Relaxed crystal structures

BaMgF4 (Cmc21), relaxed in PBE:
{"group": "Cmc2_1", "cell": {"a": 4.145, "b": 14.909, "c": 5.918}, "sites": [["Ba", "4a", 0, 0.1514, 0], ["Mg", "4a", 0, 0.4166, 0.0437], ["F", "4a", 0, 0.0792, 0.5594], ["F", "4a", 0, 0.304, 0.2317], ["F", "4a", 0, 0.3394, 0.7732], ["F", "4a", 0, 0.4717, 0.3628]]}

BaHfF6 (Cmme), relaxed in PBE:
{"group": "Cmme", "cell": {"a": 7.727, "b": 11.435, "c": 5.593}, "sites": [["Ba", "4g", 0, 0.25, 0.446], ["Hf", "4a", 0.25, 0, 0], ["F", "8m", 0, 0.071, 0.1478], ["F", "16o", 0.307, 0.1242, 0.2497]]}

BaLuF5 (C2/c), relaxed in PBE:
{"group": "C2/c", "cell": {"a": 4.441, "b": 16.193, "c": 5.895, "beta": 92.84}, "sites": [["Ba", "4e", 0.5, 0.1717, 0.75], ["Lu", "4e", 0, 0.0728, 0.25], ["F", "8f", 0.2236, 0.0339, 0.5925], ["F", "8f", 0.9883, 0.1821, 0.4858], ["F", "4e", 0.5, 0.1151, 0.25]]}

BaBiF5 (C2/c), relaxed in PBE:
{"group": "C2/c", "cell": {"a": 4.549, "b": 16.698, "c": 6.09, "beta": 92.89}, "sites": [["Ba", "4e", 0.5, 0.1754, 0.75], ["Bi", "4e", 0, 0.0748, 0.25], ["F", "8f", 0.2298, 0.0377, 0.5993], ["F", "8f", 0.9903, 0.1876, 0.4953], ["F", "4e", 0.5, 0.1218, 0.25]]}

Ba2Lu3F13 (Cm), relaxed in PBE:
{"group": "Cm", "cell": {"a": 5.475, "b": 18.799, "c": 5.908, "beta": 97.47}, "sites": [["Ba", "4b", 0.415, 0.1108, 0.5], ["Lu", "2a", -0.0353, 0, -0.1241], ["Lu", "4b", 0.8949, 0.1876, 0.0237], ["F", "4b", 0.2711, 0.2147, 0.1957], ["F", "4b", 0.5593, 0.225, 0.816], ["F", "4b", 0.118, 0.1157, 0.8517], ["F", "4b", 0.6941, 0.0856, -0.0627], ["F", "4b", 0.8717, 0.1456, 0.3515], ["F", "2a", 0.7202, 0, 0.5533], ["F", "2a", 0.1966, 0, 0.1946], ["F", "2a", 0.2438, 0, 0.6634]]}

Ba2Lu3F13 (C2/m), relaxed in PBE:
{"group": "C2/m", "cell": {"a": 6.044, "b": 20.337, "c": 4.386, "beta": 95.79}, "sites": [["Ba", "4g", 0, 0.3937, 0], ["Lu", "2c", 0, 0, 0.5], ["Lu", "4h", 0, 0.1946, 0.5], ["F", "2a", 0, 0, 0], ["F", "4g", 0, 0.1684, 0], ["F", "4i", 0.3493, 0, 0.7299], ["F", "8j", 0.1513, 0.2838, 0.2936], ["F", "8j", 0.2026, 0.1004, 0.4534]]}

BaTaF7 (R3), relaxed in PBE:
{"group": "R3", "cell": {"a": 7.461, "c": 8.423}, "sites": [["Ba", "3a", 0, 0, 0.52], ["Ta", "3a", 0, 0, -0.0225], ["F", "3a", 0, 0, 0.2105], ["F", "9b", 0.1995, 0.9159, 0.0313], ["F", "9b", 0.2231, 0.1584, 0.8136]]}

Ba2Bi3F13 (P1), relaxed in PBE:
{"group": "P1", "cell": {"a": 5.83, "b": 11.549, "c": 4.765, "alpha": 78.41, "beta": 88.42, "gamma": 73.96}, "sites": [["Ba", "1a", 0.31, 0.381, 0.31], ["Ba", "1a", 0.6762, 0.6058, 0.6885], ["Bi", "1a", 0.0989, 0.7672, 0.0855], ["Bi", "1a", 0.9045, 0.2234, 0.9181], ["Bi", "1a", 0.4884, -0.0148, 0.5006], ["F", "1a", 0.0437, 0.3923, 0.7993], ["F", "1a", 0.5609, 0.3877, 0.7854], ["F", "1a", 0.4534, 0.5887, 0.2031], ["F", "1a", 0.9506, 0.5951, 0.2245], ["F", "1a", 0.8824, 0.3082, 0.2914], ["F", "1a", 0.182, 0.678, 0.6971], ["F", "1a", 0.4386, 0.8262, 0.3415], ["F", "1a", 0.2892, 0.1721, 0.6845], ["F", "1a", 0.7468, 0.8113, 0.8157], ["F", "1a", 0.6014, 0.1685, 0.21], ["F", "1a", 0.194, 0.9245, 0.7814], ["F", "1a", 0.1641, 0.0775, 0.2241], ["F", "1a", 0.8186, 0.9274, 0.2295]]}
